Relaxed surfaces of LaNb4S8 (P63/mmc)

Miller indices refer to the conventional cell with roughly a = 6.8 Å, c = 14.5 Å. A slab's termination, or an adsorbate's site, needn't be the most stable one. Unless it was free, the lattice is the bulk crystal's, which may come from another functional.

A (0001) slab with O added as an adsorbate (4 La, 16 Nb, 1 O and 32 S atoms), relaxed in RPBE with the first 43 atoms held:
53
Lattice="6.7898 0 0 0 11.7604 0 0 0 30.3929" pbc="T T F"
La 0 11.738 6.97
S 3.395 9.794 8.632
S 1.74 1.009 8.688
S 5.05 1.009 8.688
S 0 3.932 8.674
S 3.395 3.943 8.709
S 1.702 6.86 8.705
S 5.088 6.86 8.705
S 0 9.726 8.682
Nb 0 5.87 10.243
Nb 3.395 5.895 10.247
Nb 1.762 8.821 10.245
Nb 5.028 8.821 10.245
Nb 1.673 2.987 10.259
Nb 5.117 2.987 10.259
Nb 0 11.749 10.252
Nb 3.395 11.685 10.256
S 1.715 0.986 11.804
S 5.075 0.986 11.804
S 0 3.93 11.827
S 3.395 3.924 11.832
S 1.688 6.875 11.825
S 5.102 6.875 11.825
S 0 9.766 11.795
S 3.395 9.798 11.845
La 0 11.737 13.922
La 3.395 5.904 13.971
S 0 7.843 16.048
S 0 1.956 16.061
S 3.395 1.95 16.066
S 1.68 4.895 16.089
S 5.11 4.895 16.089
S 3.395 7.875 16.098
S 1.707 10.766 16.068
S 5.083 10.766 16.068
Nb 3.395 0.01 17.65
Nb 1.722 2.893 17.634
Nb 5.068 2.893 17.634
Nb 3.395 5.891 17.641
Nb 0 5.955 17.637
Nb 1.633 8.819 17.647
Nb 5.156 8.819 17.647
Nb 0 11.745 17.646
S 3.395 1.947 19.204
S 6.789 1.949 19.171
S 1.688 4.889 19.177
S 5.099 4.894 19.179
S 0.001 7.851 19.229
S 3.399 7.873 19.189
S 1.697 10.781 19.184
S 5.093 10.781 19.183
La 3.567 6.018 21.633
O 4.928 6.089 22.888

A (0001) slab (4 La, 16 Nb and 32 S atoms), relaxed in RPBE with the first 43 atoms held:
52
Lattice="6.7898 0 0 0 11.7604 0 0 0 30.3929" pbc="T T F"
La 0 11.738 6.97
S 3.395 9.794 8.632
S 1.74 1.009 8.688
S 5.05 1.009 8.688
S 0 3.932 8.674
S 3.395 3.943 8.709
S 1.702 6.86 8.705
S 5.088 6.86 8.705
S 0 9.726 8.682
Nb 0 5.87 10.243
Nb 3.395 5.895 10.247
Nb 1.762 8.821 10.245
Nb 5.028 8.821 10.245
Nb 1.673 2.987 10.259
Nb 5.117 2.987 10.259
Nb 0 11.749 10.252
Nb 3.395 11.685 10.256
S 1.715 0.986 11.804
S 5.075 0.986 11.804
S 0 3.93 11.827
S 3.395 3.924 11.832
S 1.688 6.875 11.825
S 5.102 6.875 11.825
S 0 9.766 11.795
S 3.395 9.798 11.845
La 0 11.737 13.922
La 3.395 5.904 13.971
S 0 7.843 16.048
S 0 1.956 16.061
S 3.395 1.95 16.066
S 1.68 4.895 16.089
S 5.11 4.895 16.089
S 3.395 7.875 16.098
S 1.707 10.766 16.068
S 5.083 10.766 16.068
Nb 3.395 0.01 17.65
Nb 1.722 2.893 17.634
Nb 5.068 2.893 17.634
Nb 3.395 5.891 17.641
Nb 0 5.955 17.637
Nb 1.633 8.819 17.647
Nb 5.156 8.819 17.647
Nb 0 11.745 17.646
S 0 1.937 19.184
S 3.395 1.948 19.219
S 1.656 4.872 19.206
S 5.135 4.87 19.204
S 3.394 7.916 19.207
S 1.693 10.781 19.188
S 5.097 10.781 19.188
S 0 7.847 19.261
La 3.397 5.908 20.921

A (0001) slab with CO added as an adsorbate (1 C, 4 La, 16 Nb, 1 O and 32 S atoms), relaxed in RPBE with the first 43 atoms held:
54
Lattice="6.7898 0 0 0 11.7604 0 0 0 30.3929" pbc="T T F"
La 0 11.738 6.97
S 3.395 9.794 8.632
S 1.74 1.009 8.688
S 5.05 1.009 8.688
S 0 3.932 8.674
S 3.395 3.943 8.709
S 1.702 6.86 8.705
S 5.088 6.86 8.705
S 0 9.726 8.682
Nb 0 5.87 10.243
Nb 3.395 5.895 10.247
Nb 1.762 8.821 10.245
Nb 5.028 8.821 10.245
Nb 1.673 2.987 10.259
Nb 5.117 2.987 10.259
Nb 0 11.749 10.252
Nb 3.395 11.685 10.256
S 1.715 0.986 11.804
S 5.075 0.986 11.804
S 0 3.93 11.827
S 3.395 3.924 11.832
S 1.688 6.875 11.825
S 5.102 6.875 11.825
S 0 9.766 11.795
S 3.395 9.798 11.845
La 0 11.737 13.922
La 3.395 5.904 13.971
S 0 7.843 16.048
S 0 1.956 16.061
S 3.395 1.95 16.066
S 1.68 4.895 16.089
S 5.11 4.895 16.089
S 3.395 7.875 16.098
S 1.707 10.766 16.068
S 5.083 10.766 16.068
Nb 3.395 0.01 17.65
Nb 1.722 2.893 17.634
Nb 5.068 2.893 17.634
Nb 3.395 5.891 17.641
Nb 0 5.955 17.637
Nb 1.633 8.819 17.647
Nb 5.156 8.819 17.647
Nb 0 11.745 17.646
S 0 1.94 19.18
S 3.395 1.947 19.214
S 1.669 4.882 19.204
S 5.121 4.882 19.204
S 3.395 7.894 19.209
S 1.695 10.779 19.185
S 5.095 10.779 19.185
S 0 7.849 19.253
La 3.396 5.9 21.038
C 3.421 5.769 23.845
O 3.431 5.713 24.998
